Relaxed structures from a DFT study of HfBr4 adsorbed on amorphous Si2N2O with 1.7 NH2, 3.4 OH and 3.4 NH per nm²

They can include metastable forms and reference structures, such as a clean host or a free molecule. Learned potentials proposed many of the starting structures, and made any amorphous part.

A slab (Br4H24HfN38O18Si35), relaxed in r2SCAN+rVV10 with the first 43 atoms held:
120
Lattice="10.922 0 0 0.0679 10.7905 0 0 0 33" pbc="T T F"
H 0.708 9.594 5
H 10.115 7.177 5.79
N 0.896 10.101 5.853
H 7.609 5.787 5.981
H 4.85 7.588 6.139
H 3.106 3.447 6.18
H 0.412 4.178 6.151
H 6.426 8.573 6.28
H 3.903 5.499 6.486
H 7.761 3.693 6.649
O 9.733 1.228 6.785
H 4.053 0.94 6.923
N 7.094 8.241 6.956
Si 10.594 10.637 6.956
N 2.712 3.195 7.079
Si 4.576 6.609 7.206
Si 7.427 6.565 7.23
Si 10.137 7.73 7.165
N 9.49 9.339 7.226
N 7.232 0.273 7.261
Si 1.631 9.395 7.302
H 3.095 9.39 7.338
N 7.762 3.068 7.436
Si 1.142 3.917 7.402
H 6.286 0.528 7.525
Si 8.35 1.5 7.583
N 0.922 7.84 7.628
Si 3.59 1.934 7.909
Si 7.85 9.495 7.861
N 6.018 6.035 8.082
N 8.939 6.819 8.06
N 0.775 10.541 8.269
N 3.588 7.161 8.469
O 0.424 2.97 8.571
N 1.164 5.246 8.554
Si 1.85 6.815 8.665
O 4.874 2.335 8.835
O 2.588 1.441 9.069
Si 8.107 3.356 9.133
N 8.503 1.684 9.304
N 9.365 4.446 9.44
Si 9.002 6.091 9.548
Si 0.161 4.258 9.594
Si 1.453 0.447 9.608
N 7.63 9.658 9.612
Si 6.156 5.462 9.723
N 6.685 3.827 9.955
Si 3.833 7.177 10.186
Si 7.752 0.541 10.251
Si 5.559 2.569 10.296
O 10.323 6.593 10.33
N 2.1 7.253 10.347
O 2.444 10.037 10.267
N 7.516 6.313 10.371
O 4.793 5.889 10.496
N 0.419 1.053 10.871
N 6.264 1.116 10.985
N 0.118 9.11 11.036
O 4.411 8.375 11.126
Si 1.787 8.782 11.052
O 4.592 3.374 11.302
N 0.412 4.019 11.333
Si 7.953 9.22 11.323
N 8.782 10.734 11.524
Si 10.412 7.661 11.572
Si 10.454 10.621 11.661
Si 0.828 2.406 11.887
Si 7.996 6.421 12.001
N 8.806 7.921 11.975
N 2.455 2.213 12.319
Si 5.926 0.192 12.475
N 6.648 9.334 12.46
Si 3.673 3.361 12.607
Si 3.977 8.991 12.63
Si 10.73 5.094 12.699
N 8.962 5.165 12.738
N 2.313 8.677 12.691
N 4.316 10.686 12.74
N 0.33 6.782 12.756
O 3.128 4.786 13.12
N 6.833 6.429 13.239
O 0.016 2.115 13.298
O 10.697 10.456 13.257
Si 3.242 1.117 13.415
O 6.599 0.99 13.743
Si 6.392 8.048 13.659
Si 1.404 7.703 13.793
N 4.371 2.413 13.88
O 6.771 3.705 13.852
Si 7.667 5.042 13.919
N 4.747 8.213 13.934
Si 0.331 0.786 14.227
N 0.519 4.574 14.161
Si 6.008 2.359 14.414
H 0.292 3.628 14.435
H 4.225 7.463 14.384
N 2.029 0.599 14.493
Si 2.174 4.963 14.471
N 2.308 6.626 14.771
O 0.77 8.743 14.875
H 2.289 10.562 15.049
O 7.337 8.255 15.057
H 7.536 9.172 15.293
H 3.335 3.37 15.47
H 9.302 5.396 15.535
H 0.142 8.398 15.53
O 10.424 0.89 15.613
N 8.286 5.283 15.558
O 2.631 3.998 15.69
H 2.354 6.909 15.742
N 6.299 2.283 16.081
H 8.101 4.446 16.116
Br 5.246 5.828 16.28
H 10.915 0.983 16.431
H 6.396 1.393 16.545
H 5.924 2.983 16.706
Hf 7.411 6.968 17.022
Br 9.87 7.686 17.236
Br 6.41 9.055 18.007
Br 7.609 5.479 19.006

A slab (Br4H24HfN38O18Si35), relaxed in r2SCAN+rVV10 with the first 43 atoms held:
120
Lattice="10.922 0 0 0.0679 10.7905 0 0 0 33" pbc="T T F"
H 0.708 9.594 5
H 10.115 7.177 5.79
N 0.896 10.101 5.853
H 7.609 5.787 5.981
H 4.85 7.588 6.139
H 3.106 3.447 6.18
H 0.412 4.178 6.151
H 6.426 8.573 6.28
H 3.903 5.499 6.486
H 7.761 3.693 6.649
O 9.733 1.228 6.785
H 4.053 0.94 6.923
N 7.094 8.241 6.956
Si 10.594 10.637 6.956
N 2.712 3.195 7.079
Si 4.576 6.609 7.206
Si 7.427 6.565 7.23
Si 10.137 7.73 7.165
N 9.49 9.339 7.226
N 7.232 0.273 7.261
Si 1.631 9.395 7.302
H 3.095 9.39 7.338
N 7.762 3.068 7.436
Si 1.142 3.917 7.402
H 6.286 0.528 7.525
Si 8.35 1.5 7.583
N 0.922 7.84 7.628
Si 3.59 1.934 7.909
Si 7.85 9.495 7.861
N 6.018 6.035 8.082
N 8.939 6.819 8.06
N 0.775 10.541 8.269
N 3.588 7.161 8.469
O 0.424 2.97 8.571
N 1.164 5.246 8.554
Si 1.85 6.815 8.665
O 4.874 2.335 8.835
O 2.588 1.441 9.069
Si 8.107 3.356 9.133
N 8.503 1.684 9.304
N 9.365 4.446 9.44
Si 9.002 6.091 9.548
Si 0.161 4.258 9.594
Si 1.453 0.44 9.609
N 7.645 9.661 9.617
Si 6.163 5.47 9.729
N 6.691 3.832 9.95
Si 3.836 7.182 10.188
Si 7.769 0.537 10.258
Si 5.582 2.564 10.277
O 10.334 6.606 10.299
N 2.104 7.259 10.347
O 2.442 10.04 10.283
N 7.523 6.307 10.391
O 4.796 5.893 10.496
N 0.403 1.03 10.874
N 6.282 1.127 10.988
O 4.401 8.377 11.139
Si 1.805 8.778 11.078
N 0.134 9.103 11.093
O 4.595 3.378 11.254
N 0.405 4.021 11.323
Si 7.949 9.217 11.339
N 8.792 10.731 11.54
Si 10.417 7.636 11.566
Si 10.455 10.605 11.695
Si 0.789 2.409 11.844
Si 7.99 6.411 12.039
N 8.815 7.913 11.974
N 2.426 2.227 12.236
Si 5.936 0.211 12.482
Si 3.615 3.401 12.493
N 6.642 9.368 12.456
Si 10.736 5.073 12.715
N 0.364 6.739 12.718
N 2.323 8.672 12.723
Si 4 8.985 12.658
N 4.315 10.706 12.722
N 8.979 5.154 12.766
O 3.114 4.843 13.006
Si 3.216 1.13 13.327
O 10.894 2.145 13.255
N 6.868 6.462 13.303
O 10.692 10.473 13.325
O 6.523 1.1 13.749
Si 6.459 8.116 13.747
N 4.287 2.488 13.825
Si 1.384 7.675 13.789
O 6.783 3.777 13.995
Si 7.745 5.108 14.039
N 4.786 8.244 13.96
Si 0.328 0.875 14.229
N 0.609 4.554 14.161
N 2.02 0.668 14.43
Si 5.916 2.469 14.382
Si 2.244 5.018 14.406
H 0.341 3.651 14.521
H 4.272 7.523 14.459
H 10.779 9.081 14.567
N 2.358 6.656 14.785
H 3.469 3.259 14.901
O 0.525 8.476 14.918
O 7.372 8.543 15.023
H 2.28 0.041 15.183
O 2.965 3.969 15.483
N 8.493 5.346 15.531
H 7.848 7.828 15.46
H 9.498 5.427 15.586
O 10.509 0.991 15.656
H 2.264 6.886 15.771
N 5.77 2.482 16.14
H 0.139 1.131 16.433
H 8.038 5.257 16.424
H 5.567 1.557 16.517
Br 5.382 5.832 16.529
H 6.628 2.788 16.596
Hf 4.042 3.818 17.429
Br 2.943 1.494 17.593
Br 2.178 5.169 18.398
Br 5.548 3.479 19.389

A slab (Br4H24HfN38O18Si35), relaxed in r2SCAN+rVV10 with the first 43 atoms held:
120
Lattice="10.922 0 0 0.0679 10.7905 0 0 0 33" pbc="T T F"
H 0.708 9.594 5
H 10.115 7.177 5.79
N 0.896 10.101 5.853
H 7.609 5.787 5.981
H 4.85 7.588 6.139
H 3.106 3.447 6.18
H 0.412 4.178 6.151
H 6.426 8.573 6.28
H 3.903 5.499 6.486
H 7.761 3.693 6.649
O 9.733 1.228 6.785
H 4.053 0.94 6.923
N 7.094 8.241 6.956
Si 10.594 10.637 6.956
N 2.712 3.195 7.079
Si 4.576 6.609 7.206
Si 7.427 6.565 7.23
Si 10.137 7.73 7.165
N 9.49 9.339 7.226
N 7.232 0.273 7.261
Si 1.631 9.395 7.302
H 3.095 9.39 7.338
N 7.762 3.068 7.436
Si 1.142 3.917 7.402
H 6.286 0.528 7.525
Si 8.35 1.5 7.583
N 0.922 7.84 7.628
Si 3.59 1.934 7.909
Si 7.85 9.495 7.861
N 6.018 6.035 8.082
N 8.939 6.819 8.06
N 0.775 10.541 8.269
N 3.588 7.161 8.469
O 0.424 2.97 8.571
N 1.164 5.246 8.554
Si 1.85 6.815 8.665
O 4.874 2.335 8.835
O 2.588 1.441 9.069
Si 8.107 3.356 9.133
N 8.503 1.684 9.304
N 9.365 4.446 9.44
Si 9.002 6.091 9.548
Si 0.161 4.258 9.594
Si 1.459 0.438 9.608
N 7.662 9.644 9.607
Si 6.161 5.462 9.728
N 6.683 3.821 9.953
Si 7.776 0.519 10.237
Si 3.832 7.167 10.19
Si 5.587 2.541 10.283
O 10.34 6.604 10.285
N 2.104 7.254 10.347
O 2.455 10.033 10.264
N 7.519 6.302 10.39
O 4.78 5.861 10.492
N 0.443 1.041 10.891
N 6.263 1.07 10.92
O 4.395 8.358 11.148
Si 1.807 8.781 11.066
N 0.135 9.108 11.062
N 0.428 4.017 11.321
Si 7.96 9.206 11.325
O 4.67 3.277 11.396
Si 10.423 7.64 11.546
N 8.801 10.726 11.526
Si 10.468 10.611 11.678
Si 0.819 2.417 11.88
Si 7.993 6.408 12.039
N 8.823 7.909 11.964
Si 5.922 0.174 12.414
N 2.454 2.226 12.358
N 6.631 9.341 12.418
Si 3.657 3.386 12.605
Si 10.738 5.08 12.707
N 0.369 6.746 12.693
N 2.307 8.697 12.716
Si 3.987 8.967 12.666
N 4.308 10.699 12.746
N 8.983 5.155 12.755
O 3.176 4.817 13.123
O 10.899 2.146 13.272
N 6.872 6.458 13.302
O 10.723 10.471 13.297
Si 3.194 1.072 13.419
O 6.575 1.084 13.603
Si 6.458 8.108 13.731
Si 1.358 7.693 13.779
O 6.769 3.777 13.943
N 4.34 2.45 14.012
Si 7.748 5.093 14.033
N 4.784 8.228 13.959
N 0.603 4.575 14.137
Si 0.297 0.871 14.249
Si 6.118 2.383 14.44
N 1.992 0.664 14.537
Si 2.218 5.045 14.474
H 4.27 7.505 14.459
H 10.712 9.065 14.546
H 0.28 3.764 14.641
H 3.857 2.874 14.829
N 2.348 6.708 14.765
O 0.476 8.483 14.895
O 7.386 8.576 14.983
H 2.26 10.785 15.273
N 8.45 5.314 15.543
H 7.758 7.866 15.52
H 9.446 5.452 15.638
O 10.496 0.937 15.677
O 2.772 4.125 15.677
H 2.287 6.979 15.747
H 9.538 0.951 15.752
N 6.408 2.11 16.065
H 8.004 5.051 16.408
H 6.27 1.194 16.466
H 6.261 2.841 16.749
Br 5.356 5.405 16.865
Hf 2.979 4.43 17.619
Br 0.593 3.613 17.932
Br 2.424 6.722 18.476
Br 4.061 2.59 18.912

A slab (H24N38O18Si35), relaxed in r2SCAN+rVV10 with the first 43 atoms held:
115
Lattice="10.922 0 0 0.0679 10.7905 0 0 0 29" pbc="T T F"
H 0.708 9.594 5
H 10.115 7.177 5.79
N 0.896 10.101 5.853
H 7.609 5.787 5.981
H 4.85 7.588 6.139
H 3.106 3.447 6.18
H 0.412 4.178 6.151
H 6.426 8.573 6.28
H 3.903 5.499 6.486
H 7.761 3.693 6.649
O 9.733 1.228 6.785
H 4.053 0.94 6.923
N 7.094 8.241 6.956
Si 10.594 10.637 6.956
N 2.712 3.195 7.079
Si 4.576 6.609 7.206
Si 7.427 6.565 7.23
Si 10.137 7.73 7.165
N 9.49 9.339 7.226
N 7.232 0.273 7.261
Si 1.631 9.395 7.302
H 3.095 9.39 7.338
N 7.762 3.068 7.436
Si 1.142 3.917 7.402
H 6.286 0.528 7.525
Si 8.35 1.5 7.583
N 0.922 7.84 7.628
Si 3.59 1.934 7.909
Si 7.85 9.495 7.861
N 6.018 6.035 8.082
N 8.939 6.819 8.06
N 0.775 10.541 8.269
N 3.588 7.161 8.469
O 0.424 2.97 8.571
N 1.164 5.246 8.554
Si 1.85 6.815 8.665
O 4.874 2.335 8.835
O 2.588 1.441 9.069
Si 8.107 3.356 9.133
N 8.503 1.684 9.304
N 9.365 4.446 9.44
Si 9.002 6.091 9.548
Si 0.161 4.258 9.594
Si 1.458 0.439 9.61
N 7.651 9.661 9.608
Si 6.164 5.467 9.729
N 6.688 3.83 9.952
Si 3.832 7.17 10.187
Si 7.767 0.539 10.256
Si 5.568 2.57 10.286
O 10.337 6.606 10.293
N 2.102 7.252 10.348
O 2.45 10.032 10.27
N 7.523 6.311 10.392
O 4.795 5.886 10.496
N 0.432 1.037 10.892
N 6.27 1.117 10.972
O 4.391 8.363 11.141
Si 1.807 8.777 11.068
N 0.137 9.106 11.075
O 4.588 3.368 11.282
N 0.411 4.017 11.326
Si 7.958 9.209 11.312
N 8.797 10.726 11.533
Si 10.424 7.64 11.554
Si 10.463 10.609 11.682
Si 0.829 2.418 11.872
Si 8.004 6.417 12.037
N 8.824 7.918 11.971
N 2.45 2.236 12.322
Si 5.919 0.178 12.442
N 6.626 9.336 12.399
Si 3.683 3.375 12.591
Si 10.732 5.075 12.717
N 0.358 6.744 12.712
N 2.314 8.67 12.719
Si 3.989 8.971 12.655
N 4.306 10.68 12.73
N 8.974 5.158 12.764
O 3.186 4.821 13.103
O 10.916 2.133 13.279
N 6.869 6.466 13.298
O 10.706 10.456 13.314
Si 3.252 1.126 13.391
O 6.587 0.972 13.722
Si 6.453 8.112 13.699
O 6.776 3.702 13.786
Si 1.381 7.664 13.78
N 4.376 2.415 13.86
Si 7.673 5.051 13.981
N 4.782 8.223 13.959
N 0.611 4.563 14.145
Si 0.344 0.85 14.224
Si 6.029 2.369 14.358
H 4.262 7.468 14.403
N 2.035 0.633 14.492
H 0.323 3.682 14.537
Si 2.246 4.998 14.458
H 10.78 9.065 14.557
N 2.357 6.665 14.783
O 0.541 8.487 14.92
O 7.41 8.511 14.967
H 7.581 9.452 15.07
H 2.295 10.599 15.052
H 3.389 3.382 15.413
O 10.461 0.908 15.631
N 8.047 5.191 15.62
O 2.805 4.105 15.698
H 2.2 6.896 15.758
H 8.562 5.997 15.941
N 6.322 2.317 16.033
H 8.274 4.359 16.144
H 0.051 1.099 16.418
H 6.169 1.465 16.549
H 6.106 3.124 16.598
